Relaxed structures from a DFT study of these cases:
- solid Hf(C5H4tBu)2Cl2; molecular crystal, 2 formula units per primitive cell, hypothetical packing copied from the Ti analogue
- gaseous Hf(C5H4tBu)2Cl2; 2 formula units per primitive cell, hypothetical packing copied from the Ti analogue

They can include metastable forms, forms that only their symmetry keeps from distorting, and reference structures, such as a clean host or a free molecule. Many lattices were held, and may come from another functional.

The crystal (HfC18H26Cl2), relaxed in rev-vdW-DF2 with the lattice free:
{"group": "P2_1", "cell": {"a": 6.613, "b": 12.803, "c": 10.496, "beta": 92.79}, "sites": [["C", "2a", 0.0454, 0.2247, 0.7499], ["C", "2a", 0.1128, 0.0351, 0.5914], ["C", "2a", 0.1621, 0.5417, 0.7367], ["C", "2a", 0.1765, 0.7312, 0.9028], ["C", "2a", 0.1953, 0.9486, 0.5273], ["C", "2a", 0.2344, 0.8221, 0.9728], ["C", "2a", 0.2552, 0.1731, 0.7612], ["C", "2a", 0.2599, 0.0721, 0.6851], ["C", "2a", 0.3199, 0.1557, 0.9023], ["C", "2a", 0.3255, 0.7107, 0.8116], ["C", "2a", 0.3468, 0.6138, 0.7292], ["C", "2a", 0.3804, 0.6423, 0.5895], ["C", "2a", 0.3904, 0.928, 0.5837], ["C", "2a", 0.4093, 0.2483, 0.7036], ["C", "2a", 0.4149, 0.8613, 0.9228], ["C", "2a", 0.4295, 0.0041, 0.6814], ["C", "2a", 0.4629, 0.0546, 0.2185], ["C", "2a", 0.4709, 0.7924, 0.8238], ["Cl", "2a", 0.0883, 0.2788, 0.3685], ["Cl", "2a", 0.0953, 0.4761, 0.1298], ["H", "2a", 0.0009, 0.7396, 0.3509], ["H", "2a", 0.0223, 0.5806, 0.7006], ["H", "2a", 0.0372, 0.5681, 0.4284], ["H", "2a", 0.0415, 0.6848, 0.917], ["H", "2a", 0.0519, 0.3006, 0.7996], ["H", "2a", 0.0707, 0.6761, 0.2073], ["H", "2a", 0.1191, 0.9039, 0.451], ["H", "2a", 0.1416, 0.5159, 0.8357], ["H", "2a", 0.1512, 0.8577, 0.0482], ["H", "2a", 0.1849, 0.4715, 0.6782], ["H", "2a", 0.2189, 0.1003, 0.9479], ["H", "2a", 0.2535, 0.6882, 0.547], ["H", "2a", 0.3161, 0.2304, 0.9543], ["H", "2a", 0.3267, 0.104, 0.2218], ["H", "2a", 0.3635, 0.2673, 0.6039], ["H", "2a", 0.3928, 0.2995, 0.2297], ["H", "2a", 0.3961, 0.5704, 0.533], ["H", "2a", 0.4161, 0.3214, 0.7592], ["H", "2a", 0.4298, 0.5107, 0.2608], ["H", "2a", 0.4376, 0.7141, 0.294], ["H", "2a", 0.4387, 0.9844, 0.2769], ["H", "2a", 0.4766, 0.1261, 0.9128], ["H", "2a", 0.4786, 0.1871, 0.4184], ["H", "2a", 0.48, 0.0301, 0.1191], ["H", "2a", 0.4949, 0.8673, 0.5563], ["H", "2a", 0.4997, 0.4296, 0.0446], ["Hf", "2a", 0.1581, 0.8861, 0.7506]]}

A free molecule (18 C, 2 Cl, 26 H and 1 Hf atoms), relaxed in rev-vdW-DF2:
47
pbc="F F F"
H 3.004 0.493 1.686
H 4.292 1.702 1.441
H 3.417 1.057 0.037
H 3.192 3.227 3.063
H 1.533 3.816 2.817
H 1.812 2.129 3.335
H 2.904 3.446 -0.664
H 3.746 4.07 0.781
H 2.058 4.55 0.45
H -3.463 -2.616 0.32
H -2.728 -4.168 -0.172
H -4.073 -3.487 -1.113
H -1.255 -4.313 -2.227
H -1.104 -2.914 -3.322
H -2.671 -3.753 -3.16
H -3.756 -1.544 -2.627
H -2.199 -0.698 -2.734
H -3.198 -0.55 -1.255
H -1.22 1.324 -1.8
H -2.431 2.224 0.439
H 2.274 -1.014 -0.533
H 1.514 -2.494 1.592
H 1.444 1.337 -1.356
H -0.535 2.754 2.26
H 0.172 -0.86 -2.223
H -1.043 -3.219 1.235
Cl 0.58 -0.212 3.024
Cl -2.644 -0.397 1.543
C 3.304 1.367 1.089
C 2.192 2.941 2.7
C 2.776 3.717 0.395
C -3.167 -3.228 -0.543
C -1.775 -3.421 -2.611
C -2.871 -1.239 -2.048
C 2.285 2.51 1.229
C -2.183 -2.48 -1.454
C -0.726 1.628 -0.88
C -1.361 2.127 0.286
C 1.295 -1.46 -0.379
C 0.905 -2.262 0.724
C 0.68 1.629 -0.637
C -0.358 2.403 1.247
C 0.179 -1.375 -1.264
C -0.447 -2.64 0.534
C 0.921 2.127 0.672
C -0.901 -2.121 -0.717
Hf -0.371 -0.109 0.822

A free molecule (18 C, 2 Cl, 26 H and 1 Hf atoms), relaxed in rev-vdW-DF2:
47
pbc="F F F"
H -2.59 3.424 -2.534
H -2.734 2.551 -4.076
H -1.146 2.673 -3.275
H -4.594 1.226 -3.07
H -4.329 0.211 -1.628
H -4.391 1.985 -1.467
H -1.037 0.093 -3.483
H -2.682 0.063 -4.18
H -2.301 -0.912 -2.738
H -0.124 -2.436 1.519
H 0.119 -1.609 3.089
H 0.471 -3.342 2.936
H 2.462 -1.265 4.007
H 3.884 -1.784 3.065
H 2.812 -3.004 3.807
H 3.58 -3.042 0.887
H 1.957 -3.246 0.168
H 2.414 -4.158 1.632
H -1.324 -0.032 2.085
H -0.488 2.535 1.776
H 3.477 1.571 -0.708
H 2.044 2.66 1.302
H -2.355 -0.845 -0.256
H -0.985 3.258 -0.763
H 3.35 -1.097 -0.478
H 1.068 0.638 2.805
Cl 0.284 -1.721 -1.246
Cl 1.184 1.606 -2.358
C -2.224 2.552 -3.1
C -4.053 1.16 -2.113
C -2.108 0.048 -3.239
C 0.521 -2.376 2.408
C 2.836 -2.024 3.303
C 2.512 -3.191 1.115
C -2.529 1.24 -2.362
C 1.977 -2.07 2.018
C -1.382 0.562 1.176
C -0.946 1.91 1.014
C 2.969 1.026 0.081
C 2.193 1.598 1.122
C -1.943 0.142 -0.059
C -1.226 2.295 -0.32
C 2.896 -0.381 0.203
C 1.671 0.526 1.907
C -1.861 1.208 -0.995
C 2.114 -0.707 1.355
Hf 0.555 0.481 -0.33
